Relaxed crystal structures

CdTh(PO4)2 (Pc), relaxed in r2SCAN:
{"group": "Pn", "cell": {"a": 6.767, "b": 6.842, "c": 6.395, "beta": 103.99}, "sites": [["Th", "2a", 0.2826, 0.9042, 0.1009], ["Cd", "2a", 0.7087, 0.5915, 0.9017], ["P", "2a", 0.307, 0.905, 0.6088], ["P", "2a", 0.7003, 0.584, 0.3789], ["O", "2a", 0.2442, 0.7474, 0.436], ["O", "2a", 0.7464, 0.7373, 0.5641], ["O", "2a", 0.3899, 0.0706, 0.4874], ["O", "2a", 0.6286, 0.3956, 0.4722], ["O", "2a", 0.4731, 0.8546, 0.8115], ["O", "2a", 0.5212, 0.6543, 0.1955], ["O", "2a", 0.1294, 0.9657, 0.7062], ["O", "2a", 0.8766, 0.5518, 0.2725]]}

CdTh(PO4)2 (P-1), relaxed in r2SCAN:
{"group": "P-1", "cell": {"a": 6.604, "b": 6.962, "c": 6.392, "alpha": 93.72, "beta": 104.44, "gamma": 88.61}, "sites": [["Th", "2i", 0.2758, 0.1763, 0.1202], ["Cd", "2i", 0.7855, 0.3406, 0.5934], ["P", "2i", 0.3031, 0.1602, 0.6211], ["P", "2i", 0.8076, 0.3308, 0.1115], ["O", "2i", 0.232, 0.0047, 0.4361], ["O", "2i", 0.7404, 0.4731, 0.9329], ["O", "2i", 0.4017, 0.3144, 0.5145], ["O", "2i", 0.8739, 0.1401, 1.0056], ["O", "2i", 0.4638, 0.0839, 0.8183], ["O", "2i", 1.0093, 0.3829, 0.2848], ["O", "2i", 0.1296, 0.2346, 0.7281], ["O", "2i", 0.6333, 0.3031, 0.2254]]}

YbTh(PO4)2 (Pc), relaxed in r2SCAN:
{"group": "Pn", "cell": {"a": 6.767, "b": 6.891, "c": 6.433, "beta": 103.47}, "sites": [["Th", "2a", 0.2826, 0.901, 0.1009], ["Yb", "2a", 0.7167, 0.5927, 0.9011], ["P", "2a", 0.3065, 0.9103, 0.6109], ["P", "2a", 0.7028, 0.5891, 0.382], ["O", "2a", 0.2503, 0.7529, 0.4398], ["O", "2a", 0.7461, 0.7498, 0.5555], ["O", "2a", 0.3872, 0.079, 0.494], ["O", "2a", 0.6282, 0.4092, 0.4877], ["O", "2a", 0.4716, 0.8585, 0.8108], ["O", "2a", 0.5272, 0.6513, 0.1934], ["O", "2a", 0.1257, 0.963, 0.7077], ["O", "2a", 0.881, 0.5465, 0.2838]]}

Sm2VO4(PO4) (Pc), relaxed in r2SCAN:
{"group": "Pn", "cell": {"a": 6.77, "b": 7.012, "c": 6.491, "beta": 104.49}, "sites": [["Sm", "2a", 0.28, 0.895, 0.1009], ["Sm", "2a", 0.7215, 0.5905, 0.9096], ["V", "2a", 0.3021, 0.9173, 0.6216], ["P", "2a", 0.7001, 0.593, 0.3946], ["O", "2a", 0.2492, 0.7477, 0.4247], ["O", "2a", 0.7503, 0.7501, 0.5661], ["O", "2a", 0.3936, 0.1102, 0.516], ["O", "2a", 0.6186, 0.4247, 0.5054], ["O", "2a", 0.486, 0.8529, 0.8394], ["O", "2a", 0.534, 0.6494, 0.1946], ["O", "2a", 0.1088, 0.9619, 0.737], ["O", "2a", 0.8783, 0.5357, 0.2998]]}

SrTh(PO4)2 (P-1), relaxed in r2SCAN:
{"group": "P-1", "cell": {"a": 6.759, "b": 7.054, "c": 6.474, "alpha": 90.21, "beta": 102.73, "gamma": 88.4}, "sites": [["Th", "2i", 0.2739, 0.1714, 0.1163], ["Sr", "2i", 0.7844, 0.3448, 0.5891], ["P", "2i", 0.3068, 0.1599, 0.6187], ["P", "2i", 0.7996, 0.327, 0.1024], ["O", "2i", 0.2351, 0.0116, 0.4458], ["O", "2i", 0.753, 0.4912, 0.942], ["O", "2i", 0.3861, 0.3188, 0.4979], ["O", "2i", 0.87, 0.1511, -0.0132], ["O", "2i", 0.4751, 0.0852, 0.8051], ["O", "2i", 0.982, 0.3634, 0.2847], ["O", "2i", 0.143, 0.2265, 0.7352], ["O", "2i", 0.614, 0.2896, 0.193]]}

Nd2VO4(PO4) (Pc), relaxed in r2SCAN:
{"group": "Pn", "cell": {"a": 6.854, "b": 7.094, "c": 6.541, "beta": 104.3}, "sites": [["Nd", "2a", 0.28, 0.8981, 0.1009], ["Nd", "2a", 0.7202, 0.5896, 0.9049], ["V", "2a", 0.3021, 0.9172, 0.6188], ["P", "2a", 0.6983, 0.5919, 0.3922], ["O", "2a", 0.2464, 0.7487, 0.4254], ["O", "2a", 0.75, 0.7483, 0.561], ["O", "2a", 0.3907, 0.1059, 0.5077], ["O", "2a", 0.6191, 0.4262, 0.505], ["O", "2a", 0.4848, 0.8541, 0.8338], ["O", "2a", 0.5326, 0.6478, 0.1958], ["O", "2a", 0.1114, 0.9631, 0.7331], ["O", "2a", 0.8742, 0.535, 0.2977]]}

Tb2(AsO4)(PO4) (Pc), relaxed in r2SCAN:
{"group": "Pn", "cell": {"a": 6.666, "b": 6.872, "c": 6.457, "beta": 104.73}, "sites": [["Tb", "2a", 0.28, 0.8965, 0.1009], ["Tb", "2a", 0.7193, 0.5976, 0.9196], ["As", "2a", 0.2992, 0.9126, 0.6224], ["P", "2a", 0.6966, 0.5911, 0.3969], ["O", "2a", 0.2513, 0.7449, 0.4266], ["O", "2a", 0.7428, 0.7495, 0.5718], ["O", "2a", 0.3953, 0.1048, 0.5178], ["O", "2a", 0.6121, 0.4169, 0.5016], ["O", "2a", 0.4839, 0.8541, 0.8455], ["O", "2a", 0.5317, 0.6515, 0.193], ["O", "2a", 0.1049, 0.9545, 0.7371], ["O", "2a", 0.8793, 0.5366, 0.3025]]}

Sm2VO4(PO4) (I-4m2), relaxed in r2SCAN:
{"group": "I-4m2", "cell": {"a": 7.166, "c": 6.252}, "sites": [["Sm", "2a", 0, 0, 0], ["Sm", "2c", 0, 0.5, 0.25], ["V", "2b", 0, 0, 0.5], ["P", "2d", 0, 0.5, 0.75], ["O", "8i", 0.1819, 0, 0.675], ["O", "8i", 0.33, 0, 0.097]]}

Sm2VO4(PO4) (C2/m), relaxed in r2SCAN:
{"group": "C2/m", "cell": {"a": 9.498, "b": 7.162, "c": 9.504, "beta": 97.64}, "sites": [["Sm", "4i", 0.3167, 0, 0.5597], ["Sm", "4i", 0.8074, 0, 0.0647], ["V", "4i", 0.0592, 0, 0.3119], ["P", "4i", 0.5654, 0, 0.8133], ["O", "4i", 0.8795, 0, 0.3162], ["O", "4i", 0.0663, 0, 0.1343], ["O", "8j", 0.1452, 0.1825, 0.3994], ["O", "4i", 0.4043, 0, 0.8212], ["O", "4i", 0.5735, 0, 0.6515], ["O", "8j", 0.6427, 0.1701, 0.8893]]}
